Relaxed surfaces of Li2CuGeS4 (I-42m)

Miller indices refer to the conventional cell with roughly a = 5.5 Å, c = 10.6 Å. A slab's termination, or an adsorbate's site, needn't be the most stable one. Unless it was free, the lattice is the bulk crystal's, which may come from another functional.

A (101) slab (6 Cu, 6 Ge, 12 Li and 24 S atoms, net moment 3.9 μB), relaxed in r2SCAN with the first 16 atoms held:
48
Lattice="6.6204 0 0 2.2963 9.7884 0 0 0 27.8573" pbc="T T F"
Cu 2.296 3.939 11.87
Cu 6.755 8.833 11.87
S 6.781 4.5 12.553
S 4.619 9.394 12.553
Li 5.607 2.477 13.07
Li 3.444 7.371 13.07
S 3.32 2.887 13.656
S 7.779 7.782 13.656
Ge 2.296 1.014 14.27
Ge 6.755 5.909 14.27
S 6.842 1.519 14.885
S 4.68 6.413 14.885
Li 3.444 4.446 15.47
Li 7.903 9.34 15.47
S 3.32 0.046 15.987
S 1.158 4.94 15.987
S 4.357 0.844 7.531
S 2.188 5.736 7.53
Cu 4.034 4.807 8.023
Cu 8.497 9.698 8.025
Li 1.321 3.633 8.232
Li 5.786 8.53 8.237
S 5.685 3.8 8.906
S 3.527 8.687 8.906
Ge 4.48 1.983 9.44
Ge 2.322 6.872 9.441
S 2.41 2.543 10.039
S 6.876 7.438 10.044
Li 1.2 0.545 10.673
Li 5.662 5.443 10.675
S 5.48 0.973 11.151
S 3.321 5.863 11.156
Cu 4.524 7.96 16.497
Cu 6.778 2.96 16.698
S 2.371 8.209 17.143
S 4.628 3.685 17.614
Li 3.467 1.446 18.007
Li 7.961 6.244 17.986
S 5.812 7.189 18.153
S 1.112 1.716 18.507
Ge 2.378 9.564 18.881
Ge 4.866 5.406 19.04
S 4.807 0.413 19.791
Li 5.895 2.678 19.762
S 2.873 6.221 19.97
Li 5.87 8.218 20.29
S 3.343 8.15 20.529
S 6.205 4.93 20.646

A (112) slab (8 Cu, 8 Ge, 16 Li and 32 S atoms), relaxed in r2SCAN with the first 32 atoms held:
64
Lattice="7.5667 0 0 0 13.2408 0 0 0 24.3376" pbc="T T F"
S 3.783 0.026 10.175
S 3.783 6.647 10.175
S 0 0.088 10.263
S 1.838 3.186 10.345
S 5.729 3.186 10.345
S 0 6.708 10.263
S 1.838 9.807 10.345
S 5.729 9.807 10.345
Ge 0 2.162 11.058
Cu 3.783 2.162 11.058
Li 1.892 5.472 11.058
Li 5.675 5.472 11.058
Ge 0 8.782 11.058
Cu 3.783 8.782 11.058
Li 1.892 12.093 11.058
Li 5.675 12.093 11.058
S 0 2.188 13.279
S 0 8.809 13.279
S 3.783 2.25 13.368
S 1.946 5.348 13.45
S 5.621 5.348 13.45
S 3.783 8.87 13.368
S 1.946 11.969 13.45
S 5.621 11.969 13.45
Li 1.892 1.014 14.163
Li 5.675 1.014 14.163
Cu 0 4.324 14.163
Ge 3.783 4.324 14.163
Li 1.892 7.634 14.163
Li 5.675 7.634 14.163
Cu 0 10.945 14.163
Ge 3.783 10.945 14.163
Li 3.986 1.795 6.033
S 5.496 0.182 6.864
S 1.918 0.915 7.017
S 5.514 7.139 6.96
S 1.843 5.824 7.113
S 4.541 3.874 7.495
S 3.277 10.787 7.5
Cu 7.431 0.418 8.021
Li 1.799 3.213 7.992
Ge 3.89 6.062 7.968
Ge 3.627 13.094 8.018
Cu 7.17 6.015 8.088
Li 5.223 9.182 8.141
S 1.469 10.192 8.195
S 6.412 3.808 8.311
Li 1.761 7.543 8.887
Ge 0.012 6.017 16.166
Ge 7.556 12.638 16.181
S 3.783 4.058 16.375
S 3.783 10.667 16.375
S 1.796 0.577 16.639
S 0.007 3.924 16.636
Cu 3.792 6.269 16.588
S 5.775 7.205 16.63
S 7.559 10.536 16.612
Cu 3.776 12.876 16.594
S 5.758 0.575 16.662
S 1.808 7.202 16.652
Li 1.952 2.852 16.909
Li 5.625 2.853 16.851
Li 1.942 9.475 16.894
Li 5.614 9.473 16.938

A (100) slab (5 Cu, 5 Ge, 10 Li and 20 S atoms, net moment 1 μB), relaxed in r2SCAN:
40
Lattice="5.3505 0 0 0 10.8658 0 0 0 27.4399" pbc="T T F"
S 0.807 0.66 7.003
S 4.544 10.205 7.003
Li 5.302 2.511 8.348
Li 0.049 8.355 8.348
Ge 2.675 0 8.549
Cu 2.675 5.433 9.382
S 1.102 4.058 9.646
S 4.249 6.808 9.646
S 3.875 1.369 9.744
S 1.475 9.497 9.744
Cu 0 0 11.142
Li 2.548 2.784 11.101
Ge 0 5.433 11.063
Li 2.802 8.082 11.101
S 4.021 4.201 12.308
S 1.33 6.665 12.308
S 1.367 1.283 12.445
S 3.983 9.583 12.445
Ge 2.675 0 13.72
Li 0 2.746 13.72
Cu 2.675 5.433 13.72
Li 0 8.12 13.72
S 3.983 1.283 14.995
S 1.367 9.583 14.995
S 1.33 4.201 15.132
S 4.021 6.665 15.132
Cu 0 0 16.298
Li 2.802 2.784 16.339
Li 2.548 8.082 16.339
Ge 0 5.433 16.377
S 1.475 1.369 17.696
S 3.875 9.497 17.696
S 4.249 4.058 17.794
S 1.102 6.808 17.794
Cu 2.675 5.433 18.057
Ge 2.675 0 18.891
Li 0.049 2.511 19.091
Li 5.302 8.355 19.091
S 4.544 0.66 20.437
S 0.807 10.205 20.437

A (103) slab (8 Cu, 8 Ge, 16 Li and 32 S atoms, net moment 3.8 μB), relaxed in r2SCAN with the first 24 atoms held:
64
Lattice="10.0541 0 0 2.8474 10.3152 0 0 0 26.1373" pbc="T T F"
Li 8.051 0.553 11.124
Li 9.475 5.71 11.124
S 10.248 1.374 11.612
S 11.672 6.531 11.612
Cu 3.024 4.716 11.874
Cu 4.448 9.873 11.874
S 3.739 0.395 12.136
S 5.163 5.553 12.136
Li 6.627 3.721 12.624
Li 8.051 8.879 12.624
S 8.865 4.452 13.069
S 10.289 9.609 13.069
Ge 10.231 2.726 13.374
Ge 11.655 7.884 13.374
S 2.234 3.507 13.679
S 3.658 8.664 13.679
Li 3.78 1.732 14.123
Li 5.204 6.889 14.123
S 5.977 2.553 14.611
S 7.401 7.71 14.611
Cu 7.384 0.737 14.873
Cu 8.807 5.895 14.873
S 9.522 1.574 15.136
S 10.946 6.732 15.136
S 2.234 4.263 6.512
S 7.098 2.333 6.79
S 0.485 1.186 7.65
Li 4.163 4.226 7.901
Ge 8.317 1.156 8.027
Ge 1.137 3.348 8.031
S 4.396 0.469 8.431
Li 5.078 9.887 8.367
S 6.142 5.373 8.5
Cu 7.369 3.386 8.841
S 10.688 9.561 9.01
S 9.537 4.293 9.119
Cu 8.464 9.163 9.307
Li 2.278 7.881 9.787
S 3.036 3.374 9.912
S 4.548 8.379 10.039
Ge 4.393 1.557 10.348
Ge 5.929 6.614 10.312
S 6.456 2.323 10.718
S 7.987 7.478 10.688
Li 10.94 3.402 10.808
Li 2.526 5.098 15.329
Li 3.757 10.065 15.542
S 3.169 0.37 15.918
S 4.625 5.689 16.187
Ge 7.488 9.059 16.34
Ge 5.955 3.858 16.403
S 8.035 4.623 16.801
S 9.492 9.946 16.757
Li 11.102 8.306 16.851
Li 9.501 2.779 17.103
Cu 4.978 7.511 17.425
Cu 3.335 1.834 17.566
S 3.253 8.903 17.637
S 5.099 2.95 18.295
Li 7.145 6.058 18.327
S 6.873 8.327 18.36
S 1.299 1.852 18.526
Li 5.614 0.65 18.553
S 3.593 10.308 19.127
